Relaxed surfaces of Pr2VAsO8 (I-4m2)

Miller indices refer to the conventional cell with roughly a = 7.4 Å, c = 6.6 Å. A slab's termination, or an adsorbate's site, needn't be the most stable one. Unless it was free, the lattice is the bulk crystal's, which may come from another functional.

A (100) slab with OH added as an adsorbate (3 As, 1 H, 25 O, 6 Pr and 3 V atoms, net moment 1 μB), relaxed in r2SCAN with the first 22 atoms held:
38
Lattice="6.4905 0 0 0 7.3811 0 0 0 25.5751" pbc="T T F"
O 4.337 0 6.59
O 3.733 3.691 6.576
O 2.077 1.31 7.743
O 2.077 6.072 7.743
V 3.212 0 7.806
O 5.998 2.404 7.761
As 4.874 3.691 7.784
O 5.998 4.977 7.761
Pr 6.41 0 7.918
Pr 1.692 3.691 7.895
O 4.286 0 9.179
O 3.884 3.691 9.184
O 0.528 0 10.237
O 1.143 3.691 10.219
As 1.612 0 11.538
Pr 4.84 0 11.538
O 2.678 1.31 11.538
O 5.455 2.37 11.538
V 0.046 3.691 11.538
Pr 3.301 3.691 11.538
O 5.455 5.011 11.538
O 2.678 6.071 11.538
O 0.532 7.364 12.844
O 1.132 3.708 12.86
O 3.814 3.853 13.889
O 4.361 7.179 13.897
O 2.192 1.332 14.908
O 5.929 2.42 15.069
Pr 6.463 0.057 15.204
Pr 1.645 3.696 15.222
As 4.843 3.719 15.246
V 3.261 7.336 15.196
O 5.972 4.999 15.402
O 2.08 6.096 15.423
O 4.29 0.149 16.471
O 3.735 3.59 16.484
O 1.359 1.638 16.88
H 2.217 1.498 17.316

A (100) slab with OH added as an adsorbate (3 As, 1 H, 25 O, 6 Pr and 3 V atoms, net moment 1 μB), relaxed in r2SCAN with the first 22 atoms held:
38
Lattice="6.4905 0 0 0 7.3811 0 0 0 25.5751" pbc="T T F"
O 4.337 0 6.59
O 3.733 3.691 6.576
O 2.077 1.31 7.743
O 2.077 6.072 7.743
V 3.212 0 7.806
O 5.998 2.404 7.761
As 4.874 3.691 7.784
O 5.998 4.977 7.761
Pr 6.41 0 7.918
Pr 1.692 3.691 7.895
O 4.286 0 9.179
O 3.884 3.691 9.184
O 0.528 0 10.237
O 1.143 3.691 10.219
As 1.612 0 11.538
Pr 4.84 0 11.538
O 2.678 1.31 11.538
O 5.455 2.37 11.538
V 0.046 3.691 11.538
Pr 3.301 3.691 11.538
O 5.455 5.011 11.538
O 2.678 6.071 11.538
O 0.529 0.021 12.837
O 1.129 3.68 12.869
O 4.355 0.205 13.893
O 3.803 3.527 13.888
O 5.893 5.01 14.884
O 2.176 6.123 15.07
Pr 6.473 0.031 15.189
V 3.26 0.071 15.229
As 4.842 3.663 15.215
Pr 1.668 3.773 15.236
O 2.106 1.366 15.427
O 6.018 2.456 15.394
O 3.818 3.884 16.499
O 4.361 7.306 16.466
O 0.219 5.361 16.859
H 5.848 5.212 17.289

A (100) slab (3 As, 24 O, 6 Pr and 3 V atoms), relaxed in r2SCAN with the first 22 atoms held:
36
Lattice="6.4905 0 0 0 7.3811 0 0 0 25.5751" pbc="T T F"
O 4.337 0 6.59
O 3.733 3.691 6.576
O 2.077 1.31 7.743
O 2.077 6.072 7.743
V 3.212 0 7.806
O 5.998 2.404 7.761
As 4.874 3.691 7.784
O 5.998 4.977 7.761
Pr 6.41 0 7.918
Pr 1.692 3.691 7.895
O 4.286 0 9.179
O 3.884 3.691 9.184
O 0.528 0 10.237
O 1.143 3.691 10.219
As 1.612 0 11.538
Pr 4.84 0 11.538
O 2.678 1.31 11.538
O 5.455 2.37 11.538
V 0.046 3.691 11.538
Pr 3.301 3.691 11.538
O 5.455 5.011 11.538
O 2.678 6.071 11.538
O 0.528 0 12.838
O 1.144 3.69 12.856
O 3.884 3.687 13.891
O 4.288 7.379 13.895
Pr 1.693 3.687 15.18
Pr 6.412 7.378 15.156
O 2.078 1.307 15.331
O 5.999 2.401 15.315
As 4.876 3.688 15.29
O 5.999 4.974 15.313
O 2.079 6.069 15.326
V 3.213 7.378 15.267
O 3.735 3.69 16.499
O 4.338 7.376 16.483

A (100) slab (3 As, 24 O, 6 Pr and 3 V atoms), relaxed in HSE06+D4 with the first 22 atoms held:
36
Lattice="6.4905 0 0 0 7.3811 0 0 0 25.5751" pbc="T T F"
O 4.337 0 6.59
O 3.733 3.691 6.576
O 2.077 1.31 7.743
O 2.077 6.072 7.743
V 3.212 0 7.806
O 5.998 2.404 7.761
As 4.874 3.691 7.784
O 5.998 4.977 7.761
Pr 6.41 0 7.918
Pr 1.692 3.691 7.895
O 4.286 0 9.179
O 3.884 3.691 9.184
O 0.528 0 10.237
O 1.143 3.691 10.219
As 1.612 0 11.538
Pr 4.84 0 11.538
O 2.678 1.31 11.538
O 5.455 2.37 11.538
V 0.046 3.691 11.538
Pr 3.301 3.691 11.538
O 5.455 5.011 11.538
O 2.678 6.071 11.538
O 0.523 0 12.826
O 1.139 3.691 12.839
O 4.282 0 13.874
O 3.884 3.691 13.868
Pr 6.404 0 15.121
Pr 1.698 3.691 15.147
V 3.202 0 15.228
O 2.078 1.303 15.281
O 6 2.408 15.276
As 4.881 3.691 15.254
O 6 4.973 15.276
O 2.078 6.078 15.281
O 4.315 0 16.435
O 3.737 3.691 16.453

A (100) slab with OH added as an adsorbate (3 As, 1 H, 25 O, 6 Pr and 3 V atoms, net moment 1 μB), relaxed in HSE06+D4 with the first 22 atoms held:
38
Lattice="6.4905 0 0 0 7.3811 0 0 0 25.5751" pbc="T T F"
O 4.337 0 6.59
O 3.733 3.691 6.576
O 2.077 1.31 7.743
O 2.077 6.072 7.743
V 3.212 0 7.806
O 5.998 2.404 7.761
As 4.874 3.691 7.784
O 5.998 4.977 7.761
Pr 6.41 0 7.918
Pr 1.692 3.691 7.895
O 4.286 0 9.179
O 3.884 3.691 9.184
O 0.528 0 10.237
O 1.143 3.691 10.219
As 1.612 0 11.538
Pr 4.84 0 11.538
O 2.678 1.31 11.538
O 5.455 2.37 11.538
V 0.046 3.691 11.538
Pr 3.301 3.691 11.538
O 5.455 5.011 11.538
O 2.678 6.071 11.538
O 0.526 0.019 12.826
O 1.126 3.68 12.851
O 4.346 0.178 13.875
O 3.806 3.534 13.865
O 5.902 5.001 14.879
O 2.175 6.116 15.053
Pr 6.466 0.022 15.152
V 3.25 0.058 15.196
As 4.852 3.659 15.179
Pr 1.676 3.76 15.198
O 6.021 2.451 15.338
O 2.105 1.347 15.374
O 4.342 7.312 16.423
O 3.821 3.856 16.456
O 0.213 5.346 16.833
H 5.842 5.181 17.252
